Relaxed structures from a DFT study of gaseous AlBr3(NHMe2); name: tribromo(dimethylamine)aluminium

They can include metastable forms and fragments. An ion may have rearranged or come apart. Learned potentials proposed many of the starting structures.

The neutral form of AlBr3(NHMe2) (1 Al, 3 Br, 2 C, 7 H and 1 N atoms, singlet), relaxed in ωB97X-D3(BJ):
14
pbc="F F F"
Al 1.304 -0.402 -1.085
Br 2.337 -2.266 -0.303
Br 0.442 -0.646 -3.171
Br 2.354 1.563 -0.663
C -1.221 0.818 -0.356
N -0.328 -0.295 0.048
C -0.01 -0.238 1.496
H -2.138 0.815 0.253
H -1.474 0.714 -1.419
H -0.684 1.765 -0.21
H -0.814 -1.173 -0.136
H -0.935 -0.229 2.092
H 0.562 0.679 1.689
H 0.606 -1.104 1.766

The cation of AlBr3(NHMe2) (1 Al, 3 Br, 2 C, 7 H and 1 N atoms, charge +1, doublet), relaxed in ωB97X-D3(BJ):
14
pbc="F F F"
Al -0.907 -1.04 0.868
Br -3.195 -0.631 0.74
Br 0.239 -1.182 2.738
Br -1.705 -2.866 -0.336
C 0.007 1.544 0.148
N -0.057 0.153 -0.395
C 1.296 -0.356 -0.776
H 0.608 1.537 1.067
H 0.472 2.214 -0.59
H -1.008 1.897 0.375
H -0.63 0.175 -1.241
H 1.759 0.32 -1.508
H 1.921 -0.405 0.125
H 1.201 -1.359 -1.214

The anion of AlBr3(NHMe2) (1 Al, 3 Br, 2 C, 7 H and 1 N atoms, charge -1, doublet), relaxed in ωB97X-D3(BJ):
14
pbc="F F F"
Al 1.403 -0.253 -1.307
Br 2.476 -2.099 -0.243
Br -0.276 -1.533 -2.822
Br 2.335 1.742 -0.101
C -1.123 0.927 -0.396
N -0.249 -0.203 -0.036
C -0.019 -0.277 1.414
H -2.079 0.879 0.156
H -1.323 0.891 -1.475
H -0.6 1.862 -0.152
H -0.695 -1.061 -0.36
H -0.978 -0.348 1.957
H 0.523 0.624 1.73
H 0.605 -1.152 1.634

The neutral form of AlBr2(NHMe2) (1 Al, 2 Br, 2 C, 7 H and 1 N atoms, doublet), relaxed in ωB97X-D3(BJ):
13
pbc="F F F"
Al 0.456 1.927 0.222
Br 1.586 1.746 -1.78
Br 1.806 1.881 2.094
C -1.404 -0.157 -0.62
N -0.316 0.046 0.362
C 0.705 -1.025 0.279
H -0.98 -0.07 -1.629
H -1.864 -1.15 -0.499
H -2.166 0.624 -0.49
H -0.715 0.022 1.3
H 1.475 -0.847 1.041
H 1.173 -0.984 -0.713
H 0.243 -2.013 0.432

The cation of AlBr2(NHMe2) (1 Al, 2 Br, 2 C, 7 H and 1 N atoms, charge +1, singlet), relaxed in ωB97X-D3(BJ):
13
pbc="F F F"
Al 1.253 1.29 0.228
Br 2.149 1.301 -1.765
Br 1.577 2.391 2.086
C -1.293 0.325 -0.55
N -0.173 0.001 0.39
C 0.336 -1.393 0.19
H -0.916 0.277 -1.58
H -2.109 -0.4 -0.422
H -1.67 1.337 -0.34
H -0.538 0.066 1.343
H 1.12 -1.608 0.93
H 0.75 -1.477 -0.823
H -0.487 -2.111 0.313

The anion of AlBr2(NHMe2) (1 Al, 2 Br, 2 C, 7 H and 1 N atoms, charge -1, singlet), relaxed in ωB97X-D3(BJ):
13
pbc="F F F"
Al 1.873 0.906 -0.555
Br 0.604 3.101 -0.694
Br 2.348 1.1 1.932
C -1.051 0.04 -0.999
N -0.082 0.055 0.097
C 0.083 -1.261 0.713
H -0.646 -0.575 -1.819
H -2.025 -0.379 -0.684
H -1.187 1.065 -1.37
H -0.338 0.749 0.794
H 0.761 -1.172 1.572
H 0.544 -1.939 -0.024
H -0.884 -1.69 1.037
